Relaxed crystal structures

GdNi(SO4)(OH)3 (Pnma), relaxed in r2SCAN+U:
{"group": "Pnma", "cell": {"a": 7.069, "b": 7.233, "c": 10.366}, "sites": [["Gd", "4c", 0.2413, 0.25, 0.197], ["Ni", "4a", 0, 0, 0], ["H", "4c", 0.2273, 0.25, 0.9246], ["H", "8d", 0.0225, 0.0514, 0.7638], ["S", "4c", 0.1221, 0.25, 0.5537], ["O", "4c", 0.0547, 0.25, 0.4173], ["O", "4c", 0.1252, 0.25, 0.9875], ["O", "4c", 0.4636, 0.25, 0.8548], ["O", "8d", 0.0457, 0.5638, 0.8094], ["O", "8d", 0.2378, 0.0818, 0.5753]]}

Li4Ni3Ti3O7(TeO6)(TeO3) (Cm), relaxed in r2SCAN+U:
{"group": "Cm", "cell": {"a": 10.186, "b": 5.934, "c": 9.98, "beta": 90.71}, "sites": [["Li", "2a", 0, 0, 0], ["Li", "2a", 0.0085, 0, 0.4931], ["Li", "2a", 0.3368, 0, 0.5847], ["Li", "2a", 0.6686, 0, 0.074], ["Ni", "2a", 0.833, 0, 0.7818], ["Ni", "4b", 0.4211, 0.2427, 0.2622], ["Ti", "2a", 0.1797, 0, 0.2579], ["Ti", "4b", 0.0974, 0.2603, 0.7665], ["Te", "2a", 0.3429, 0, 0.998], ["Te", "2a", 0.6804, 0, 0.4706], ["O", "2a", 0.0069, 0, 0.6889], ["O", "2a", 0.0121, 0, 0.1782], ["O", "2a", 0.1739, 0, 0.8975], ["O", "2a", 0.3293, 0, 0.3721], ["O", "2a", 0.4853, 0, 0.1277], ["O", "2a", 0.5144, 0, 0.6702], ["O", "2a", 0.6611, 0, 0.8816], ["O", "2a", 0.8466, 0, 0.3852], ["O", "4b", 0.0996, 0.2498, 0.3699], ["O", "4b", 0.241, 0.2519, 0.6643], ["O", "4b", 0.2606, 0.2148, 0.1256], ["O", "4b", 0.4201, 0.2451, 0.9004]]}

NiSn(BO3)2 (P2/c), relaxed in r2SCAN+U:
{"group": "P2/c", "cell": {"a": 5.621, "b": 4.719, "c": 7.4, "beta": 103.94}, "sites": [["Ni", "2a", 0, 0, 0], ["Sn", "2b", 0.5, 0.5, 0], ["B", "2f", 0.5, -0.0089, 0.25], ["B", "2e", 0, 0.4851, 0.25], ["O", "2f", 0.5, 0.2865, 0.25], ["O", "4g", 0.6404, 0.8519, 0.3995], ["O", "2e", 0, 0.1995, 0.25], ["O", "4g", 0.1527, 0.3584, 0.892]]}
